Relaxed structures: RuAl(110) on NbC(110) (rock salt structure)

The metal film is strained to fit the substrate, and the learned potential PET-MAD placed it. DFT then relaxed the substrate's upper half and the film's two nearest planes, with the rest of the film rigid.

The substrate's slab alone (36 C and 36 Nb atoms), relaxed in r2SCAN+rVV10:
72
Lattice="0 8.9506 0 -9.4936 0 0 0 0 27.4168" pbc="T T F"
C -7.911 0 5.5
C -4.747 0 5.5
C -1.582 0 5.5
C -7.911 4.476 5.5
C -4.747 4.476 5.5
C -1.582 4.476 5.5
Nb -7.911 2.238 5.678
Nb -4.747 2.238 5.678
Nb -1.582 2.238 5.678
Nb -7.911 6.713 5.678
Nb -4.747 6.713 5.678
Nb -1.582 6.713 5.678
Nb -6.329 0 6.98
Nb -3.165 0 6.98
Nb 0 0 6.98
C -6.329 2.238 7.043
C -3.164 2.238 7.043
C 0 2.238 7.043
Nb -6.329 4.476 6.98
Nb -3.165 4.476 6.98
Nb 0 4.476 6.98
C -6.329 6.713 7.043
C -3.164 6.713 7.043
C 0 6.713 7.043
C -7.911 0 8.652
C -4.747 0 8.652
C -1.582 0 8.652
Nb -7.911 2.238 8.652
Nb -4.747 2.238 8.652
Nb -1.582 2.238 8.652
C -7.911 4.475 8.652
C -4.747 4.475 8.652
C -1.582 4.475 8.652
Nb -7.911 6.713 8.652
Nb -4.747 6.713 8.652
Nb -1.582 6.713 8.652
C -6.329 2.238 10.229
C -3.165 2.238 10.229
C 0 2.238 10.229
C -6.329 6.713 10.229
C -3.165 6.713 10.229
C 0 6.713 10.229
Nb -6.329 0.001 10.263
Nb -3.165 0.001 10.263
Nb 0 0.001 10.263
Nb -6.329 4.476 10.263
Nb -3.165 4.476 10.263
Nb 0 4.476 10.263
C -7.911 0 11.853
C -4.747 0 11.853
C -1.582 0 11.853
Nb -7.912 2.238 11.917
Nb -4.747 2.238 11.917
Nb -1.582 2.238 11.917
C -7.911 4.475 11.853
C -4.747 4.475 11.853
C -1.582 4.475 11.853
Nb -7.912 6.713 11.917
Nb -4.747 6.713 11.917
Nb -1.582 6.713 11.917
Nb -6.329 0 13.221
Nb -3.165 0 13.221
Nb 0 0 13.221
Nb -6.329 4.475 13.221
Nb -3.165 4.475 13.221
Nb 0 4.475 13.221
C -6.329 2.238 13.401
C -3.165 2.238 13.401
C 0 2.238 13.401
C -6.329 6.713 13.401
C -3.165 6.713 13.401
C 0 6.713 13.401

The strained film alone (28 Al and 28 Ru atoms), relaxed in r2SCAN+rVV10:
56
Lattice="0 8.9506 0 -9.4936 0 0 0 0 27.4168" pbc="T T F"
Al -8.841 0.909 15.689
Ru -4.095 0.909 15.664
Al -6.129 2.188 15.689
Ru -1.382 2.188 15.664
Ru -8.164 3.467 15.664
Al -3.417 3.467 15.689
Ru -5.451 4.745 15.664
Al -0.704 4.745 15.689
Al -7.485 6.024 15.689
Ru -2.739 6.024 15.664
Al -4.773 7.303 15.689
Ru -0.026 7.303 15.664
Ru -6.807 8.581 15.664
Al -2.06 8.582 15.689
Al -5.451 0.269 17.783
Ru -0.704 0.269 17.793
Ru -7.485 1.548 17.793
Al -2.739 1.548 17.783
Ru -4.773 2.827 17.793
Al -0.026 2.827 17.783
Al -6.807 4.105 17.783
Ru -2.06 4.105 17.793
Ru -8.842 5.384 17.793
Al -4.095 5.384 17.783
Ru -6.129 6.663 17.793
Al -1.382 6.663 17.783
Al -8.164 7.941 17.783
Ru -3.417 7.941 17.793
Al -8.841 0.909 19.888
Ru -4.095 0.909 19.888
Al -6.129 2.188 19.888
Ru -1.382 2.188 19.888
Ru -8.163 3.466 19.888
Al -3.417 3.466 19.888
Ru -5.451 4.745 19.888
Al -0.704 4.745 19.888
Al -7.485 6.024 19.888
Ru -2.739 6.024 19.888
Al -4.773 7.302 19.888
Ru -0.026 7.302 19.888
Ru -6.807 8.581 19.888
Al -2.06 8.581 19.888
Al -5.451 0.27 21.993
Ru -0.704 0.27 21.993
Ru -7.485 1.548 21.993
Al -2.739 1.548 21.993
Ru -4.773 2.827 21.993
Al -0.026 2.827 21.993
Al -6.807 4.106 21.993
Ru -2.06 4.106 21.993
Ru -8.841 5.384 21.993
Al -4.095 5.384 21.993
Ru -6.129 6.663 21.993
Al -1.382 6.663 21.993
Al -8.163 7.942 21.993
Ru -3.417 7.942 21.993
